Relaxed structures from a DFT study of the etch step (*Si)3SiH + H2O(g) + NH3(g) → (*Si)3Si(OH) + H2(g) + NH3(g) (H2O replacing H, with NH3 as the proton's relay) on Si(111), with one H on each top Si atom

They can include metastable forms and reference structures, such as a clean host or a free molecule. Learned potentials proposed many of the starting structures, and made any amorphous part.

A slab (H23NOSi54), relaxed in r2SCAN+rVV10 with the first 27 atoms held:
79
Lattice="11.531 0 0 -5.7655 9.9861 0 0 0 27.5" pbc="T T F"
H 1.922 1.11 6
H 5.765 1.11 6
H 9.609 1.11 6
H 0 4.438 6
H 3.844 4.438 6
H 7.687 4.438 6
H -1.922 7.767 6
H 1.922 7.767 6
H 5.766 7.767 6
Si 1.922 1.11 7.496
Si 5.765 1.11 7.496
Si 9.609 1.11 7.496
Si 0 4.438 7.496
Si 3.844 4.438 7.496
Si 7.687 4.438 7.496
Si -1.922 7.767 7.496
Si 1.922 7.767 7.496
Si 5.766 7.767 7.496
Si 0 0 8.28
Si 3.844 0 8.28
Si 7.687 0 8.28
Si -1.922 3.329 8.28
Si 1.922 3.329 8.28
Si 5.766 3.329 8.28
Si -3.844 6.657 8.28
Si 0 6.657 8.28
Si 3.844 6.657 8.28
Si 0.002 0.003 10.628
Si 3.845 0.006 10.63
Si 7.688 0.001 10.629
Si -1.919 3.325 10.63
Si 1.924 3.329 10.636
Si 5.761 3.325 10.631
Si 0.004 6.656 10.63
Si 3.84 6.655 10.63
Si 7.687 6.655 10.618
Si 0.004 2.219 11.43
Si 3.842 2.221 11.442
Si 7.688 2.219 11.416
Si -1.923 5.548 11.399
Si 1.923 5.546 11.435
Si 5.768 5.547 11.403
Si -3.841 8.872 11.397
Si 0 8.877 11.412
Si 3.846 8.877 11.41
Si -1.923 5.545 13.742
Si 5.763 5.544 13.746
Si -3.842 8.873 13.739
Si 0.008 2.216 13.789
Si 3.84 2.224 13.806
Si 7.687 2.219 13.768
Si 1.925 5.54 13.797
Si -0.003 8.881 13.763
Si 3.853 8.879 13.76
Si 1.924 1.085 14.543
Si 5.769 1.109 14.539
Si 9.609 1.109 14.53
Si -0.015 4.442 14.536
Si 7.687 4.444 14.514
Si -1.924 7.761 14.509
Si 1.925 7.775 14.511
Si 5.775 7.761 14.51
Si 3.859 4.448 14.56
H 1.915 0.961 16.028
H 5.788 1.093 16.035
H 9.602 1.098 16.027
H -0.1 4.476 16.024
H 3.938 4.509 16.046
H 7.691 4.455 16.011
H -1.93 7.756 16.007
H 1.935 7.821 16.011
H 5.784 7.763 16.007
O 2.042 3.236 17.241
H 1.376 2.604 17.523
H 1.622 6.448 17.542
H 1.755 4.092 17.63
N 1.235 5.796 18.216
H 0.23 5.931 18.196
H 1.556 6.093 19.13

A slab (H23NOSi54), relaxed in r2SCAN+rVV10 with the first 27 atoms held:
79
Lattice="11.531 0 0 -5.7655 9.9861 0 0 0 27.5" pbc="T T F"
H 1.922 1.11 6
H 5.765 1.11 6
H 9.609 1.11 6
H 0 4.438 6
H 3.844 4.438 6
H 7.687 4.438 6
H -1.922 7.767 6
H 1.922 7.767 6
H 5.766 7.767 6
Si 1.922 1.11 7.496
Si 5.765 1.11 7.496
Si 9.609 1.11 7.496
Si 0 4.438 7.496
Si 3.844 4.438 7.496
Si 7.687 4.438 7.496
Si -1.922 7.767 7.496
Si 1.922 7.767 7.496
Si 5.766 7.767 7.496
Si 0 0 8.28
Si 3.844 0 8.28
Si 7.687 0 8.28
Si -1.922 3.329 8.28
Si 1.922 3.329 8.28
Si 5.766 3.329 8.28
Si -3.844 6.657 8.28
Si 0 6.657 8.28
Si 3.844 6.657 8.28
Si 0 0 10.627
Si 3.848 0 10.627
Si 7.687 0 10.629
Si -1.922 3.329 10.628
Si 1.921 3.334 10.632
Si 5.765 3.329 10.629
Si -3.844 6.658 10.626
Si 0.005 6.655 10.632
Si 3.837 6.654 10.632
Si 0.001 2.218 11.412
Si 3.843 2.219 11.413
Si 7.688 2.219 11.416
Si -1.922 5.549 11.41
Si 1.92 5.546 11.447
Si 5.765 5.549 11.41
Si -3.84 8.878 11.408
Si 0.002 8.874 11.417
Si 3.845 8.875 11.411
Si -0.001 2.222 13.76
Si 3.845 2.22 13.762
Si 7.687 2.218 13.768
Si -1.92 5.546 13.758
Si 1.916 5.543 13.812
Si 5.763 5.545 13.76
Si -3.833 8.883 13.757
Si 0.006 8.874 13.769
Si 3.839 8.877 13.76
Si 1.922 1.114 14.526
Si 5.764 1.108 14.526
Si 9.613 1.108 14.522
Si -0.016 4.43 14.547
Si 3.851 4.432 14.539
Si 7.688 4.441 14.52
Si -1.918 7.763 14.524
Si 1.926 7.771 14.548
Si 5.773 7.772 14.501
H 1.922 1.108 16.022
H 5.764 1.111 16.023
H 9.614 1.106 16.019
H -0.081 4.398 16.034
H 3.9 4.4 16.03
H 7.684 4.447 16.018
H -1.928 7.762 16.02
H 1.937 7.813 16.04
H 5.796 7.787 16.001
O 1.827 5.341 17.549
H 4.517 7.139 17.631
H 5.089 5.649 17.906
H 2.686 5.67 17.89
N 4.412 6.329 18.232
H 1.283 5.199 18.326
H 4.704 6.614 19.159

A slab (H23NOSi54), relaxed in r2SCAN+rVV10 with the first 27 atoms held:
79
Lattice="11.531 0 0 -5.7655 9.9861 0 0 0 27.5" pbc="T T F"
H 1.922 1.11 6
H 5.765 1.11 6
H 9.609 1.11 6
H 0 4.438 6
H 3.844 4.438 6
H 7.687 4.438 6
H -1.922 7.767 6
H 1.922 7.767 6
H 5.766 7.767 6
Si 1.922 1.11 7.496
Si 5.765 1.11 7.496
Si 9.609 1.11 7.496
Si 0 4.438 7.496
Si 3.844 4.438 7.496
Si 7.687 4.438 7.496
Si -1.922 7.767 7.496
Si 1.922 7.767 7.496
Si 5.766 7.767 7.496
Si 0 0 8.28
Si 3.844 0 8.28
Si 7.687 0 8.28
Si -1.922 3.329 8.28
Si 1.922 3.329 8.28
Si 5.766 3.329 8.28
Si -3.844 6.657 8.28
Si 0 6.657 8.28
Si 3.844 6.657 8.28
Si 0.001 0 10.629
Si 3.845 -0.001 10.63
Si 7.687 0 10.63
Si -1.922 3.329 10.629
Si 1.922 3.33 10.631
Si 5.766 3.327 10.629
Si -3.84 6.659 10.626
Si 0.002 6.657 10.631
Si 3.841 6.656 10.63
Si 0 2.218 11.413
Si 3.844 2.218 11.416
Si 7.688 2.218 11.416
Si -1.921 5.548 11.415
Si 1.922 5.547 11.428
Si 5.769 5.549 11.404
Si -3.843 8.877 11.417
Si 0.001 8.875 11.419
Si 3.844 8.876 11.414
Si 5.775 5.55 13.75
Si -0.003 2.221 13.762
Si 3.847 2.215 13.768
Si 7.687 2.217 13.768
Si -1.919 5.546 13.765
Si 1.915 5.542 13.786
Si -3.84 8.876 13.769
Si -0.002 8.876 13.772
Si 3.845 8.876 13.764
Si 1.918 1.111 14.525
Si 5.768 1.108 14.538
Si 9.611 1.108 14.528
Si -0.009 4.431 14.545
Si 3.857 4.441 14.509
Si 7.69 4.438 14.524
Si -1.92 7.763 14.535
Si 1.924 7.768 14.529
Si 5.767 7.765 14.524
H 1.91 1.106 16.021
H 5.763 1.114 16.033
H 9.614 1.107 16.024
H -0.029 4.42 16.036
H 3.905 4.448 16.004
H 7.679 4.443 16.02
H -1.921 7.761 16.03
H 1.932 7.791 16.027
H 5.762 7.754 16.02
H 3.184 2.513 17.454
H 2.231 6.093 17.578
H 2.636 4.658 17.9
O 1.872 5.245 17.851
H 4.515 3.188 18.141
N 3.778 2.507 18.274
H 3.223 2.781 19.075

A slab (H23NOSi54), relaxed in r2SCAN+rVV10 with the first 27 atoms held:
79
Lattice="11.531 0 0 -5.7655 9.9861 0 0 0 27.5" pbc="T T F"
H 1.922 1.11 6
H 5.765 1.11 6
H 9.609 1.11 6
H 0 4.438 6
H 3.844 4.438 6
H 7.687 4.438 6
H -1.922 7.767 6
H 1.922 7.767 6
H 5.766 7.767 6
Si 1.922 1.11 7.496
Si 5.765 1.11 7.496
Si 9.609 1.11 7.496
Si 0 4.438 7.496
Si 3.844 4.438 7.496
Si 7.687 4.438 7.496
Si -1.922 7.767 7.496
Si 1.922 7.767 7.496
Si 5.766 7.767 7.496
Si 0 0 8.28
Si 3.844 0 8.28
Si 7.687 0 8.28
Si -1.922 3.329 8.28
Si 1.922 3.329 8.28
Si 5.766 3.329 8.28
Si -3.844 6.657 8.28
Si 0 6.657 8.28
Si 3.844 6.657 8.28
Si -0.002 0.004 10.63
Si 3.845 0.003 10.63
Si 7.689 -0.001 10.629
Si -1.918 3.328 10.628
Si 1.923 3.329 10.636
Si 5.762 3.326 10.63
Si 0.006 6.654 10.63
Si 3.839 6.655 10.631
Si 7.686 6.656 10.619
Si 0.003 2.221 11.43
Si 3.842 2.219 11.435
Si 7.689 2.22 11.41
Si 1.924 5.544 11.44
Si 5.767 5.548 11.404
Si -1.923 5.55 11.401
Si -3.844 8.873 11.398
Si 0.001 8.875 11.412
Si 3.845 8.875 11.416
Si -1.922 5.548 13.744
Si 5.762 5.544 13.748
Si -3.846 8.873 13.74
Si 0.003 2.224 13.788
Si 3.839 2.223 13.797
Si 7.695 2.223 13.759
Si 1.926 5.54 13.802
Si 0.004 8.87 13.762
Si 3.845 8.874 13.768
Si 1.918 1.089 14.534
Si 5.776 1.106 14.511
Si 9.61 1.106 14.529
Si -0.015 4.448 14.543
Si 7.688 4.445 14.513
Si -1.926 7.766 14.51
Si 1.925 7.766 14.538
Si 5.772 7.761 14.514
Si 3.86 4.443 14.56
H 1.902 0.995 16.022
H 5.82 1.092 16.01
H 9.596 1.105 16.026
H 7.69 4.446 16.01
H -0.112 4.497 16.03
H 3.943 4.48 16.046
H -1.934 7.768 16.009
H 1.922 7.788 16.033
H 5.784 7.761 16.011
O 1.919 3.435 17.287
H 4.45 1.416 17.527
H 1.031 3.18 17.547
H 2.499 2.734 17.658
H 3.308 0.459 18.17
N 3.698 1.394 18.207
H 4.124 1.502 19.12

A slab (H18OSi54), relaxed in r2SCAN+rVV10 with the first 27 atoms held:
73
Lattice="11.531 0 0 -5.7655 9.9861 0 0 0 27.5" pbc="T T F"
H 1.922 1.11 6
H 5.765 1.11 6
H 9.609 1.11 6
H 0 4.438 6
H 3.844 4.438 6
H 7.687 4.438 6
H -1.922 7.767 6
H 1.922 7.767 6
H 5.766 7.767 6
Si 1.922 1.11 7.496
Si 5.765 1.11 7.496
Si 9.609 1.11 7.496
Si 0 4.438 7.496
Si 3.844 4.438 7.496
Si 7.687 4.438 7.496
Si -1.922 7.767 7.496
Si 1.922 7.767 7.496
Si 5.766 7.767 7.496
Si 0 0 8.28
Si 3.844 0 8.28
Si 7.687 0 8.28
Si -1.922 3.329 8.28
Si 1.922 3.329 8.28
Si 5.766 3.329 8.28
Si -3.844 6.657 8.28
Si 0 6.657 8.28
Si 3.844 6.657 8.28
Si 0.001 0 10.63
Si 3.844 0 10.63
Si -1.921 3.328 10.63
Si 1.921 3.328 10.629
Si 5.766 3.325 10.628
Si -3.842 6.658 10.629
Si 0.001 6.657 10.63
Si 3.841 6.658 10.628
Si 1.922 9.985 10.63
Si 0.001 2.218 11.418
Si 3.843 2.22 11.416
Si 7.689 2.218 11.416
Si -1.92 5.547 11.418
Si 1.924 5.545 11.417
Si 5.764 5.546 11.404
Si -3.843 8.876 11.418
Si 0.001 8.876 11.418
Si 3.845 8.876 11.417
Si 0.003 2.219 13.769
Si 3.845 2.225 13.769
Si 7.688 2.216 13.768
Si -1.916 5.547 13.77
Si 1.929 5.544 13.769
Si 5.766 5.547 13.752
Si -3.84 8.879 13.77
Si 0.003 8.876 13.77
Si 3.843 8.876 13.769
Si 1.926 1.111 14.533
Si 5.765 1.109 14.531
Si 9.612 1.109 14.53
Si 0.005 4.437 14.534
Si 7.689 4.438 14.52
Si -1.919 7.766 14.531
Si 1.923 7.763 14.532
Si 5.769 7.765 14.522
Si 3.853 4.442 14.552
H 1.923 1.106 16.028
H 5.77 1.107 16.026
H 9.611 1.108 16.025
H -0.001 4.436 16.028
H 7.678 4.442 16.018
H -1.92 7.766 16.027
H 1.923 7.768 16.027
H 5.768 7.753 16.019
O 3.817 4.429 16.215
H 4.565 4.813 16.678

A slab (H18OSi54), relaxed in r2SCAN+rVV10 with the first 27 atoms held:
73
Lattice="11.531 0 0 -5.7655 9.9861 0 0 0 27.5" pbc="T T F"
H 1.922 1.11 6
H 5.765 1.11 6
H 9.609 1.11 6
H 0 4.438 6
H 3.844 4.438 6
H 7.687 4.438 6
H -1.922 7.767 6
H 1.922 7.767 6
H 5.766 7.767 6
Si 1.922 1.11 7.496
Si 5.765 1.11 7.496
Si 9.609 1.11 7.496
Si 0 4.438 7.496
Si 3.844 4.438 7.496
Si 7.687 4.438 7.496
Si -1.922 7.767 7.496
Si 1.922 7.767 7.496
Si 5.766 7.767 7.496
Si 0 0 8.28
Si 3.844 0 8.28
Si 7.687 0 8.28
Si -1.922 3.329 8.28
Si 1.922 3.329 8.28
Si 5.766 3.329 8.28
Si -3.844 6.657 8.28
Si 0 6.657 8.28
Si 3.844 6.657 8.28
Si 0 0 10.63
Si -1.921 3.329 10.629
Si 1.921 3.329 10.629
Si 5.767 3.328 10.627
Si -3.843 6.658 10.629
Si 0.001 6.657 10.631
Si 3.844 6.658 10.629
Si -1.922 9.985 10.629
Si 1.922 9.985 10.629
Si 0.001 2.219 11.418
Si 3.845 2.22 11.409
Si 7.689 2.218 11.414
Si -1.921 5.548 11.418
Si 1.925 5.546 11.418
Si 5.765 5.547 11.411
Si -3.844 8.876 11.417
Si 0.001 8.876 11.418
Si 3.844 8.876 11.418
Si 0.001 2.22 13.77
Si 3.84 2.225 13.759
Si 7.688 2.219 13.764
Si -1.921 5.548 13.77
Si 1.919 5.55 13.772
Si 5.758 5.546 13.761
Si -3.846 8.877 13.769
Si 0 8.875 13.771
Si 3.843 8.875 13.77
Si 1.924 1.11 14.529
Si 5.763 1.112 14.52
Si 9.61 1.109 14.529
Si -0.001 4.438 14.536
Si 3.834 4.442 14.548
Si 7.684 4.439 14.521
Si -1.923 7.768 14.531
Si 1.922 7.769 14.536
Si 5.766 7.764 14.53
H 1.928 1.107 16.025
H 5.763 1.121 16.019
H 9.607 1.111 16.025
H -0.007 4.438 16.031
H 7.679 4.434 16.019
H -1.923 7.767 16.027
H 1.919 7.774 16.031
H 5.77 7.764 16.025
O 3.741 4.492 16.208
H 4.426 4.035 16.702

A slab (H18OSi54), relaxed in r2SCAN+rVV10 with the first 27 atoms held:
73
Lattice="11.531 0 0 -5.7655 9.9861 0 0 0 27.5" pbc="T T F"
H 1.922 1.11 6
H 5.765 1.11 6
H 9.609 1.11 6
H 0 4.438 6
H 3.844 4.438 6
H 7.687 4.438 6
H -1.922 7.767 6
H 1.922 7.767 6
H 5.766 7.767 6
Si 1.922 1.11 7.496
Si 5.765 1.11 7.496
Si 9.609 1.11 7.496
Si 0 4.438 7.496
Si 3.844 4.438 7.496
Si 7.687 4.438 7.496
Si -1.922 7.767 7.496
Si 1.922 7.767 7.496
Si 5.766 7.767 7.496
Si 0 0 8.28
Si 3.844 0 8.28
Si 7.687 0 8.28
Si -1.922 3.329 8.28
Si 1.922 3.329 8.28
Si 5.766 3.329 8.28
Si -3.844 6.657 8.28
Si 0 6.657 8.28
Si 3.844 6.657 8.28
Si 0.001 0 10.63
Si 3.844 0.001 10.631
Si 7.687 0 10.629
Si -1.922 3.328 10.63
Si 1.921 3.328 10.629
Si 5.766 3.328 10.629
Si -3.842 6.658 10.629
Si -0.001 6.657 10.629
Si 3.844 6.659 10.627
Si 0.001 2.219 11.418
Si 3.844 2.222 11.419
Si 7.688 2.218 11.418
Si -1.921 5.547 11.417
Si 1.924 5.547 11.41
Si 5.765 5.547 11.409
Si -3.843 8.876 11.418
Si 0.001 8.876 11.418
Si 3.844 8.877 11.414
Si 0.001 2.218 13.77
Si 3.844 2.213 13.773
Si 7.686 2.218 13.769
Si -1.921 5.544 13.769
Si 1.927 5.541 13.76
Si 5.762 5.541 13.759
Si -3.842 8.876 13.771
Si 0 8.876 13.77
Si 3.844 8.877 13.765
Si 1.921 1.107 14.536
Si 5.769 1.106 14.536
Si 9.61 1.109 14.53
Si 0.003 4.438 14.529
Si 3.846 4.426 14.547
Si 7.686 4.438 14.529
Si -1.921 7.763 14.531
Si 1.923 7.761 14.521
Si 5.765 7.761 14.52
H 1.917 1.101 16.031
H 5.773 1.1 16.031
H 9.609 1.106 16.026
H 0.002 4.441 16.025
H 7.687 4.441 16.024
H -1.921 7.763 16.027
H 1.93 7.759 16.018
H 5.759 7.756 16.018
O 3.846 4.322 16.207
H 3.857 5.146 16.7
